Relaxed structures from a DFT study of C substituting for Si at the Σ5 (210)[001] symmetric tilt grain boundary in fluorite NiSi2

They can include metastable forms and reference structures, such as a clean host or a free molecule. Learned potentials proposed many of the starting structures, and made any amorphous part.

A slab (CNi84Si167), relaxed in r2SCAN with the first 42 atoms held:
252
Lattice="10.7722 0 0 5.3861 12.0437 0 0 0 38.74" pbc="T T F"
Si 4.012 5.509 17.195
Si 6.872 5.541 17.186
Si 9.374 5.605 17.165
Si 12.158 5.59 17.237
Si 12.091 11.531 17.195
Si 6.681 11.626 17.165
Si 9.465 11.612 17.237
Si 14.951 11.562 17.186
Ni 5.518 3.776 17.561
Ni 10.69 3.77 17.592
Ni 7.997 9.792 17.592
Ni 13.597 9.798 17.561
Si 9.658 1.778 18.172
Si 6.965 7.8 18.172
Si 6.601 1.78 18.279
Si 3.908 7.803 18.279
Si 2.777 2.06 18.673
Si 10.856 8.082 18.673
Si 12.164 4.05 19.293
Si 4.039 4.059 19.288
Ni 2.717 5.968 19.281
Si 9.471 10.072 19.293
Si 12.118 10.081 19.288
Ni 10.796 11.989 19.281
Si 9.286 4.133 19.361
Si 6.593 10.155 19.361
Si 6.804 3.947 19.474
Si 14.883 9.969 19.474
Ni 10.624 0.05 19.753
Ni 7.931 6.073 19.753
Si 1.223 1.742 20.458
Si 4.324 1.721 20.476
Ni 6.716 1.801 20.549
Si 9.167 1.834 20.487
Si 12.403 7.743 20.476
Ni 4.023 7.823 20.549
Si 9.302 7.764 20.458
Si 6.474 7.856 20.487
Ni 10.736 3.636 21.116
Ni 8.043 9.658 21.116
Ni 5.267 3.76 21.173
Ni 13.346 9.782 21.173
Si 9.518 1.74 6.508
Si 6.822 7.761 6.506
Si 1.122 2.017 6.762
Si 9.197 8.044 6.765
Ni 8.137 5.956 7.136
Ni 5.445 11.976 7.136
Si 9.697 4.139 7.478
Si 6.624 4.198 7.548
Si 7.007 10.158 7.477
Si 14.702 10.22 7.548
Si 4.1 4.179 7.63
Si 12.178 10.201 7.63
Ni 12.17 4.11 7.697
Ni 9.482 10.136 7.698
Ni 8.036 2.372 8.142
Ni 5.342 8.394 8.142
Ni 2.887 2.256 8.202
Ni 10.965 8.277 8.202
Si 4.14 0.372 8.55
Si 12.218 6.393 8.549
Si 6.697 0.513 8.589
Si 4.003 6.534 8.588
Si 1.442 0.543 8.798
Si 9.409 0.559 8.764
Si 6.715 6.582 8.764
Si 9.521 6.564 8.798
Ni 5.394 4.841 9.512
Ni 10.762 4.784 9.516
Ni 8.069 10.805 9.515
Ni 13.472 10.863 9.512
Si 1.409 3.008 9.841
Si 9.489 9.03 9.842
Si 6.737 3.008 9.899
Si 9.412 2.986 9.894
Si 4.044 9.03 9.899
Si 6.718 9.008 9.893
Si 4.093 2.993 9.951
Si 12.172 9.014 9.951
Ni 5.423 1.17 10.507
Ni 13.502 7.192 10.506
Ni 10.792 1.212 10.557
Ni 8.099 7.234 10.557
Si 4.044 5.435 11.184
Si 6.761 5.444 11.184
Si 9.428 5.428 11.175
Si 12.161 5.431 11.154
Si 6.735 11.45 11.174
Si 9.467 11.453 11.154
Si 12.123 11.457 11.184
Si 14.84 11.466 11.184
Ni 8.085 3.614 11.747
Ni 5.392 9.636 11.747
Ni 2.723 3.623 11.784
Ni 10.802 9.644 11.784
Si 1.362 1.841 12.321
Si 4.071 1.804 12.291
Si 6.748 1.802 12.296
Si 9.443 1.828 12.322
Si 4.055 7.824 12.296
Si 12.151 7.826 12.291
Si 6.75 7.85 12.322
Si 9.441 7.863 12.321
Ni 2.72 0.043 12.957
Ni 8.092 0.037 12.977
Ni 5.399 6.059 12.977
Ni 10.799 6.065 12.957
Si 6.737 4.25 13.523
Si 9.454 4.262 13.517
Si 6.761 10.284 13.517
Si 14.816 10.272 13.523
Si 4.058 4.248 13.581
Si 12.136 4.257 13.565
Si 9.443 10.278 13.565
Si 12.137 10.27 13.581
Ni 5.41 2.419 14.076
Ni 10.777 2.453 14.102
Ni 13.489 8.441 14.076
Ni 8.084 8.474 14.102
Si 1.378 0.692 14.747
Si 9.43 0.666 14.745
Si 6.737 6.688 14.745
Si 9.457 6.713 14.747
Si 6.757 0.647 14.755
Si 4.04 0.673 14.778
Si 4.064 6.669 14.755
Si 12.119 6.695 14.777
Ni 8.097 4.905 15.271
Ni 5.405 10.927 15.271
Ni 2.702 4.898 15.369
Ni 10.781 10.92 15.369
Si 4.079 3.054 15.94
Si 6.773 3.056 15.856
Si 9.422 3.099 15.859
Si 4.08 9.078 15.856
Si 6.729 9.12 15.859
Si 12.159 9.076 15.94
Si 12.106 3.088 15.955
Si 9.413 9.11 15.955
Ni 2.688 1.305 16.555
Ni 8.096 1.273 16.565
Ni 5.403 7.295 16.565
Ni 10.767 7.327 16.555
Si 12.157 5.449 21.508
Si 4.002 5.648 21.489
Si 9.463 11.471 21.509
Si 12.08 11.669 21.489
Si 9.384 5.471 21.585
Si 6.69 11.493 21.586
Si 6.711 5.465 21.666
Si 14.791 11.485 21.666
Ni 2.715 1.216 22.201
Ni 10.795 7.238 22.195
Ni 8.157 1.23 22.421
Ni 5.464 7.253 22.427
Si 1.354 3.013 22.845
Si 6.721 3.004 22.783
Si 9.435 9.033 22.844
Si 14.799 9.029 22.783
Si 4.014 3.035 22.877
Si 9.463 3.026 22.934
Si 6.772 9.049 22.936
Si 12.095 9.056 22.877
Ni 8.104 4.831 23.439
Ni 2.67 4.87 23.369
Ni 5.411 10.855 23.442
Ni 10.75 10.889 23.367
Si 1.389 0.595 24.024
Si 4.035 0.618 24.013
Si 9.466 6.619 24.014
Si 12.111 6.643 24.01
Si 6.735 0.594 24.073
Si 9.473 0.595 24.104
Si 4.045 6.614 24.08
Si 6.783 6.615 24.109
Ni 5.385 2.395 24.644
Ni 13.463 8.419 24.646
Ni 10.848 2.39 24.694
Ni 8.16 8.411 24.693
Si 4.051 4.215 25.194
Si 6.741 4.181 25.23
Si 9.453 4.192 25.243
Si 12.155 4.223 25.223
Si 6.768 10.213 25.242
Si 9.469 10.241 25.227
Si 12.124 10.237 25.2
Si 14.82 10.206 25.229
Ni 10.79 6.008 25.793
Ni 8.109 12.022 25.802
Ni 5.403 5.979 25.868
Ni 13.469 12.008 25.858
Si 4.071 1.767 26.447
Si 4.048 7.798 26.448
Si 12.144 7.792 26.444
Si 1.397 1.758 26.468
Si 6.73 1.776 26.46
Si 9.441 1.76 26.454
Si 6.76 7.78 26.459
Si 9.466 7.786 26.481
Ni 2.746 3.578 27.001
Ni 8.088 3.553 27.016
Ni 5.409 9.572 27.007
Ni 10.823 9.603 27.017
Si 9.417 5.386 27.595
Si 12.156 5.386 27.578
Si 6.737 11.399 27.603
Si 9.454 11.4 27.604
Si 6.747 5.349 27.69
Si 4.069 5.36 27.662
Si 12.146 11.398 27.671
Si 14.834 11.375 27.651
Ni 10.788 1.12 28.189
Ni 5.4 1.163 28.231
Ni 8.092 7.152 28.22
Ni 13.488 7.175 28.206
Si 1.334 2.935 28.796
Si 9.428 8.955 28.826
Si 4.046 2.95 28.892
Si 9.451 2.912 28.853
Si 6.715 8.916 28.901
Si 4.069 9.005 28.91
Si 12.161 8.977 28.883
Si 6.761 2.985 28.967
Ni 10.787 4.743 29.218
Ni 8.077 10.741 29.259
Ni 5.389 4.773 29.429
Ni 13.498 10.793 29.388
Si 3.96 0.484 30
Si 6.83 0.545 30.025
Si 12.058 6.497 30.003
Si 4.092 6.559 29.999
Si 9.5 0.51 30.106
Si 6.791 6.551 30.116
Si 1.232 0.38 30.215
Si 9.351 6.43 30.222
Ni 2.568 2.247 30.54
Ni 10.736 8.292 30.54
Ni 8.189 2.341 30.631
Ni 5.378 8.335 30.674
Si 4.053 3.99 31.245
Si 9.6 4.114 31.177
Si 12.051 4.116 31.168
Si 6.886 10.087 31.211
Si 9.37 10.114 31.196
Si 12.118 10.168 31.213
Ni 2.717 5.86 31.619
C 3.777 7.63 31.556
Ni 10.762 11.963 31.621
Si 6.48 1.938 32.042
Si 12.87 8.061 32.085
Si 4.112 1.756 32.263

A slab (CNi84Si167), relaxed in r2SCAN with the first 42 atoms held:
252
Lattice="10.7722 0 0 5.3861 12.0437 0 0 0 38.74" pbc="T T F"
Si 4.012 5.509 17.195
Si 6.872 5.541 17.186
Si 9.374 5.605 17.165
Si 12.158 5.59 17.237
Si 12.091 11.531 17.195
Si 6.681 11.626 17.165
Si 9.465 11.612 17.237
Si 14.951 11.562 17.186
Ni 5.518 3.776 17.561
Ni 10.69 3.77 17.592
Ni 7.997 9.792 17.592
Ni 13.597 9.798 17.561
Si 9.658 1.778 18.172
Si 6.965 7.8 18.172
Si 6.601 1.78 18.279
Si 3.908 7.803 18.279
Si 2.777 2.06 18.673
Si 10.856 8.082 18.673
Si 12.164 4.05 19.293
Si 4.039 4.059 19.288
Ni 2.717 5.968 19.281
Si 9.471 10.072 19.293
Si 12.118 10.081 19.288
Ni 10.796 11.989 19.281
Si 9.286 4.133 19.361
Si 6.593 10.155 19.361
Si 6.804 3.947 19.474
Si 14.883 9.969 19.474
Ni 10.624 0.05 19.753
Ni 7.931 6.073 19.753
Si 1.223 1.742 20.458
Si 4.324 1.721 20.476
Ni 6.716 1.801 20.549
Si 9.167 1.834 20.487
Si 12.403 7.743 20.476
Ni 4.023 7.823 20.549
Si 9.302 7.764 20.458
Si 6.474 7.856 20.487
Ni 10.736 3.636 21.116
Ni 8.043 9.658 21.116
Ni 5.267 3.76 21.173
Ni 13.346 9.782 21.173
Si 6.681 7.898 6.434
Si 1.25 2.101 6.794
Si 9.056 8.203 6.804
Si 9.688 2.39 6.89
Ni 0.052 0.088 7.131
Ni 7.931 6.152 7.074
C 10.941 3.593 7.462
Si 6.969 10.202 7.47
Si 14.717 10.292 7.547
Si 6.658 4.224 7.555
Ni 12.637 4.328 7.626
Si 12.169 10.182 7.636
Si 4.226 4.095 7.656
Ni 9.579 10.208 7.735
Ni 7.898 2.3 8.22
Ni 10.941 8.27 8.173
Ni 5.301 8.446 8.167
Ni 2.948 2.24 8.285
Si 4.149 0.367 8.62
Si 6.64 0.453 8.589
Si 12.264 6.473 8.555
Si 3.99 6.555 8.61
Si 9.477 6.524 8.677
Si 1.44 0.571 8.822
Si 9.355 0.557 8.773
Si 6.67 6.641 8.789
Ni 10.793 4.664 9.222
Ni 5.389 4.893 9.531
Ni 8.048 10.802 9.502
Ni 13.45 10.838 9.525
Si 9.491 9.028 9.825
Si 1.446 2.972 9.893
Si 6.709 3.048 9.944
Si 9.38 2.969 9.855
Si 6.712 9.005 9.9
Si 12.146 8.996 9.947
Si 14.792 9.035 9.931
Si 4.124 3.022 10.012
Ni 8.138 7.226 10.532
Ni 13.47 7.183 10.525
Ni 5.408 1.175 10.55
Ni 10.776 1.205 10.569
Si 9.483 5.377 11.017
Si 12.101 5.393 11.036
Si 4.033 5.451 11.206
Si 6.78 5.46 11.188
Si 6.726 11.448 11.181
Si 9.443 11.453 11.166
Si 12.118 11.466 11.197
Si 14.832 11.452 11.185
Ni 8.101 3.632 11.746
Ni 2.698 3.638 11.793
Ni 5.397 9.621 11.758
Ni 10.791 9.65 11.777
Si 1.352 1.839 12.338
Si 4.052 1.806 12.319
Si 6.762 1.809 12.304
Si 9.44 1.84 12.32
Si 4.04 7.82 12.297
Si 6.772 7.84 12.311
Si 12.135 7.825 12.294
Si 9.439 7.859 12.311
Ni 10.787 6.041 12.882
Ni 2.703 0.041 12.972
Ni 8.103 0.038 12.982
Ni 5.404 6.065 12.98
Si 6.749 4.26 13.522
Si 9.451 4.266 13.509
Si 6.754 10.277 13.526
Si 14.818 10.267 13.531
Si 4.05 4.26 13.579
Si 12.125 4.264 13.572
Si 9.438 10.277 13.566
Si 12.133 10.273 13.574
Ni 5.413 2.433 14.073
Ni 10.772 2.455 14.109
Ni 13.48 8.443 14.077
Ni 8.086 8.471 14.102
Si 6.735 6.689 14.749
Si 9.461 6.7 14.714
Si 12.109 6.684 14.741
Si 1.369 0.691 14.759
Si 4.04 0.677 14.778
Si 6.758 0.652 14.755
Si 9.431 0.666 14.751
Si 4.065 6.674 14.758
Ni 8.1 4.908 15.278
Ni 5.401 10.921 15.283
Ni 2.702 4.904 15.371
Ni 10.782 10.924 15.366
Si 4.08 3.059 15.94
Si 6.773 3.061 15.856
Si 9.419 3.103 15.859
Si 4.073 9.073 15.857
Si 6.73 9.115 15.86
Si 12.157 9.078 15.937
Si 12.107 3.094 15.956
Si 9.413 9.11 15.952
Ni 10.768 7.323 16.535
Ni 2.689 1.308 16.555
Ni 8.094 1.275 16.567
Ni 5.402 7.296 16.569
Si 12.157 5.448 21.506
Si 4.002 5.647 21.487
Si 9.464 11.471 21.508
Si 12.081 11.669 21.488
Si 9.384 5.471 21.585
Si 6.691 11.493 21.585
Si 6.712 5.463 21.665
Si 14.791 11.485 21.666
Ni 2.716 1.215 22.196
Ni 10.795 7.237 22.195
Ni 8.157 1.229 22.425
Ni 5.464 7.25 22.425
Si 1.356 3.011 22.842
Si 6.722 3.005 22.782
Si 9.435 9.033 22.842
Si 14.801 9.026 22.782
Si 4.016 3.032 22.876
Si 9.464 3.026 22.933
Si 6.771 9.048 22.933
Si 12.095 9.054 22.876
Ni 8.105 4.831 23.441
Ni 2.672 4.867 23.364
Ni 5.412 10.853 23.441
Ni 10.752 10.889 23.364
Si 1.389 0.595 24.016
Si 4.038 0.619 24.006
Si 9.468 6.617 24.015
Si 12.117 6.641 24.005
Si 6.737 0.591 24.078
Si 9.474 0.591 24.109
Si 4.044 6.612 24.078
Si 6.78 6.613 24.109
Ni 5.387 2.394 24.643
Ni 13.466 8.416 24.643
Ni 10.851 2.388 24.69
Ni 8.158 8.41 24.69
Si 4.048 4.212 25.195
Si 6.74 4.18 25.231
Si 9.461 4.191 25.241
Si 12.161 4.218 25.22
Si 6.768 10.213 25.241
Si 9.468 10.24 25.221
Si 12.128 10.234 25.195
Si 14.819 10.202 25.231
Ni 10.803 6.004 25.789
Ni 8.11 12.025 25.79
Ni 5.393 5.978 25.868
Ni 13.472 11.999 25.868
Si 4.073 1.768 26.445
Si 12.152 7.79 26.445
Si 1.395 1.756 26.468
Si 6.737 1.775 26.457
Si 9.444 1.755 26.451
Si 4.044 7.797 26.457
Si 6.751 7.777 26.451
Si 9.474 7.778 26.468
Ni 8.096 3.55 27.008
Ni 2.746 3.576 27.003
Ni 5.403 9.571 27.009
Ni 10.826 9.598 27.003
Si 9.424 5.38 27.586
Si 12.163 5.385 27.58
Si 6.731 11.402 27.587
Si 9.47 11.407 27.581
Si 6.749 5.338 27.677
Si 4.069 5.362 27.678
Si 12.148 11.383 27.678
Si 14.828 11.36 27.677
Ni 10.785 1.119 28.191
Ni 5.409 1.158 28.22
Ni 8.092 7.141 28.191
Ni 13.488 7.179 28.22
Si 1.337 2.935 28.802
Si 9.416 8.957 28.802
Si 4.052 2.942 28.889
Si 9.451 2.912 28.852
Si 6.758 8.933 28.852
Si 12.131 8.964 28.888
Si 6.771 2.966 28.96
Si 4.078 8.987 28.959
Ni 10.788 4.75 29.22
Ni 8.095 10.772 29.221
Ni 5.402 4.741 29.41
Ni 13.482 10.763 29.41
Si 3.985 0.489 29.995
Si 6.826 0.528 30.021
Si 4.133 6.55 30.02
Si 12.064 6.51 29.995
Si 9.498 0.489 30.105
Si 6.805 6.511 30.104
Si 1.239 0.381 30.211
Si 9.318 6.403 30.211
Ni 2.582 2.252 30.549
Ni 10.661 8.273 30.549
Ni 8.193 2.322 30.626
Ni 5.5 8.344 30.626
Si 9.597 4.098 31.178
Si 12.043 4.112 31.16
Si 6.904 10.12 31.179
Si 9.35 10.134 31.16
Si 4.048 4.038 31.253
Si 12.127 10.06 31.253
Ni 2.7 5.901 31.625
Ni 10.78 11.923 31.625
Si 6.529 1.869 32.075
Si 3.836 7.89 32.075
Si 4.157 1.773 32.236
Si 12.236 7.795 32.236

A slab (CNi84Si167), relaxed in r2SCAN with the first 42 atoms held:
252
Lattice="10.7722 0 0 5.3861 12.0437 0 0 0 38.74" pbc="T T F"
Si 4.012 5.509 17.195
Si 6.872 5.541 17.186
Si 9.374 5.605 17.165
Si 12.158 5.59 17.237
Si 12.091 11.531 17.195
Si 6.681 11.626 17.165
Si 9.465 11.612 17.237
Si 14.951 11.562 17.186
Ni 5.518 3.776 17.561
Ni 10.69 3.77 17.592
Ni 7.997 9.792 17.592
Ni 13.597 9.798 17.561
Si 9.658 1.778 18.172
Si 6.965 7.8 18.172
Si 6.601 1.78 18.279
Si 3.908 7.803 18.279
Si 2.777 2.06 18.673
Si 10.856 8.082 18.673
Si 12.164 4.05 19.293
Si 4.039 4.059 19.288
Ni 2.717 5.968 19.281
Si 9.471 10.072 19.293
Si 12.118 10.081 19.288
Ni 10.796 11.989 19.281
Si 9.286 4.133 19.361
Si 6.593 10.155 19.361
Si 6.804 3.947 19.474
Si 14.883 9.969 19.474
Ni 10.624 0.05 19.753
Ni 7.931 6.073 19.753
Si 1.223 1.742 20.458
Si 4.324 1.721 20.476
Ni 6.716 1.801 20.549
Si 9.167 1.834 20.487
Si 12.403 7.743 20.476
Ni 4.023 7.823 20.549
Si 9.302 7.764 20.458
Si 6.474 7.856 20.487
Ni 10.736 3.636 21.116
Ni 8.043 9.658 21.116
Ni 5.267 3.76 21.173
Ni 13.346 9.782 21.173
Si 1.456 1.538 6.481
Si 9.906 1.948 6.729
Si 8.882 8.253 6.824
Ni 8.052 6.096 7.132
Ni 5.504 11.802 7.132
C 7.079 7.927 7.211
Ni 11.542 3.495 7.475
Si 9.418 4.278 7.513
Si 7.118 9.943 7.474
Si 14.629 10.191 7.546
Si 4.213 4.14 7.566
Si 6.704 4.222 7.555
Si 12.116 10.22 7.651
Ni 9.563 10.259 7.69
Ni 2.882 2.299 8.133
Ni 5.36 8.403 8.13
Ni 8.106 2.374 8.159
Ni 10.873 8.324 8.221
Si 3.957 6.505 8.514
Si 4.134 0.415 8.575
Si 6.718 0.539 8.624
Si 12.201 6.524 8.633
Si 9.448 0.49 8.747
Si 1.424 0.563 8.801
Si 6.69 6.641 8.787
Si 9.509 6.594 8.789
Ni 10.787 4.809 9.424
Ni 5.426 4.841 9.493
Ni 8.062 10.806 9.506
Ni 13.45 10.842 9.514
Si 1.373 2.988 9.748
Si 4.083 3.003 9.908
Si 6.757 2.996 9.902
Si 9.451 3.001 9.924
Si 4.051 9.023 9.883
Si 9.47 9.047 9.882
Si 12.156 8.984 9.95
Si 6.714 9.022 9.954
Ni 5.406 1.183 10.506
Ni 13.519 7.206 10.531
Ni 10.783 1.199 10.571
Ni 8.094 7.226 10.575
Si 9.446 5.416 11.143
Si 12.158 5.432 11.114
Si 4.05 5.43 11.16
Si 6.76 5.433 11.196
Si 6.735 11.45 11.178
Si 9.463 11.457 11.158
Si 12.116 11.466 11.184
Si 14.826 11.455 11.184
Ni 2.704 3.618 11.739
Ni 8.093 3.612 11.755
Ni 5.388 9.638 11.765
Ni 10.802 9.642 11.786
Si 1.362 1.839 12.318
Si 4.059 1.812 12.281
Si 6.743 1.806 12.294
Si 9.443 1.822 12.329
Si 4.056 7.824 12.311
Si 6.742 7.843 12.336
Si 12.157 7.826 12.307
Si 9.441 7.86 12.329
Ni 10.803 6.058 12.937
Ni 2.724 0.041 12.961
Ni 8.084 0.039 12.978
Ni 5.388 6.048 12.979
Si 6.738 4.249 13.524
Si 12.137 4.25 13.548
Si 9.458 4.261 13.514
Si 6.762 10.287 13.525
Si 14.811 10.274 13.529
Si 4.043 4.242 13.56
Si 9.443 10.275 13.571
Si 12.134 10.269 13.585
Ni 5.401 2.424 14.069
Ni 10.78 2.45 14.105
Ni 13.487 8.446 14.091
Ni 8.08 8.47 14.106
Si 1.381 0.691 14.748
Si 9.426 0.667 14.743
Si 6.731 6.68 14.745
Si 9.461 6.707 14.74
Si 4.04 0.674 14.779
Si 6.751 0.651 14.755
Si 4.059 6.668 14.757
Si 12.118 6.691 14.769
Ni 8.101 4.904 15.272
Ni 5.403 10.929 15.276
Ni 2.7 4.894 15.361
Ni 10.78 10.919 15.373
Si 4.077 3.056 15.938
Si 6.77 3.057 15.852
Si 9.424 3.097 15.858
Si 4.08 9.079 15.859
Si 6.727 9.12 15.861
Si 12.158 9.078 15.945
Si 12.106 3.088 15.955
Si 9.411 9.108 15.956
Ni 2.689 1.305 16.557
Ni 8.093 1.275 16.565
Ni 5.403 7.294 16.565
Ni 10.768 7.326 16.55
Si 12.157 5.449 21.507
Si 4.002 5.647 21.487
Si 9.464 11.471 21.507
Si 12.081 11.669 21.487
Si 9.383 5.471 21.585
Si 6.69 11.493 21.585
Si 6.712 5.463 21.666
Si 14.791 11.485 21.666
Ni 2.715 1.215 22.197
Ni 10.795 7.237 22.196
Ni 8.157 1.228 22.425
Ni 5.464 7.25 22.425
Si 1.355 3.01 22.842
Si 6.722 3.005 22.782
Si 9.435 9.033 22.842
Si 14.801 9.027 22.782
Si 4.016 3.032 22.876
Si 9.463 3.026 22.934
Si 6.77 9.048 22.934
Si 12.095 9.054 22.876
Ni 8.104 4.832 23.442
Ni 2.672 4.867 23.364
Ni 5.411 10.853 23.442
Ni 10.751 10.889 23.364
Si 1.389 0.596 24.017
Si 4.038 0.619 24.006
Si 9.468 6.618 24.016
Si 12.117 6.641 24.006
Si 6.736 0.59 24.079
Si 9.473 0.591 24.11
Si 4.043 6.612 24.078
Si 6.78 6.613 24.109
Ni 5.387 2.394 24.643
Ni 13.465 8.416 24.643
Ni 10.85 2.388 24.691
Ni 8.157 8.41 24.69
Si 4.048 4.212 25.195
Si 6.739 4.181 25.232
Si 9.46 4.191 25.241
Si 12.16 4.219 25.221
Si 6.767 10.213 25.241
Si 9.467 10.241 25.221
Si 12.127 10.234 25.195
Si 14.818 10.202 25.232
Ni 10.803 6.004 25.789
Ni 8.11 12.026 25.79
Ni 5.392 5.978 25.869
Ni 13.472 11.999 25.869
Si 4.072 1.768 26.445
Si 12.151 7.79 26.445
Si 1.395 1.757 26.468
Si 6.737 1.776 26.458
Si 9.443 1.755 26.452
Si 4.043 7.798 26.458
Si 6.75 7.777 26.451
Si 9.474 7.778 26.468
Ni 2.746 3.576 27.003
Ni 8.096 3.55 27.009
Ni 5.402 9.572 27.009
Ni 10.825 9.598 27.003
Si 9.423 5.38 27.587
Si 12.162 5.386 27.581
Si 6.73 11.402 27.587
Si 9.469 11.407 27.581
Si 6.748 5.339 27.677
Si 4.069 5.362 27.678
Si 12.148 11.384 27.678
Si 14.827 11.36 27.678
Ni 10.784 1.119 28.191
Ni 5.409 1.158 28.22
Ni 8.091 7.141 28.191
Ni 13.488 7.18 28.22
Si 1.337 2.935 28.802
Si 9.416 8.957 28.802
Si 4.051 2.943 28.889
Si 9.451 2.912 28.852
Si 6.758 8.934 28.852
Si 12.13 8.964 28.889
Si 6.77 2.966 28.96
Si 4.077 8.988 28.96
Ni 10.787 4.75 29.221
Ni 8.094 10.772 29.221
Ni 5.402 4.742 29.411
Ni 13.481 10.763 29.411
Si 3.985 0.489 29.995
Si 6.825 0.528 30.021
Si 12.064 6.511 29.995
Si 4.132 6.55 30.021
Si 9.498 0.49 30.105
Si 6.805 6.512 30.105
Si 1.238 0.381 30.211
Si 9.317 6.403 30.211
Ni 2.581 2.252 30.549
Ni 10.66 8.274 30.549
Ni 8.193 2.322 30.626
Ni 5.5 8.344 30.626
Si 9.596 4.099 31.179
Si 12.043 4.113 31.16
Si 6.903 10.121 31.179
Si 9.349 10.135 31.161
Si 4.047 4.039 31.254
Si 12.127 10.06 31.254
Ni 2.7 5.902 31.626
Ni 10.779 11.924 31.626
Si 6.529 1.87 32.075
Si 3.834 7.893 32.074
Si 4.156 1.774 32.236
Si 12.234 7.795 32.237
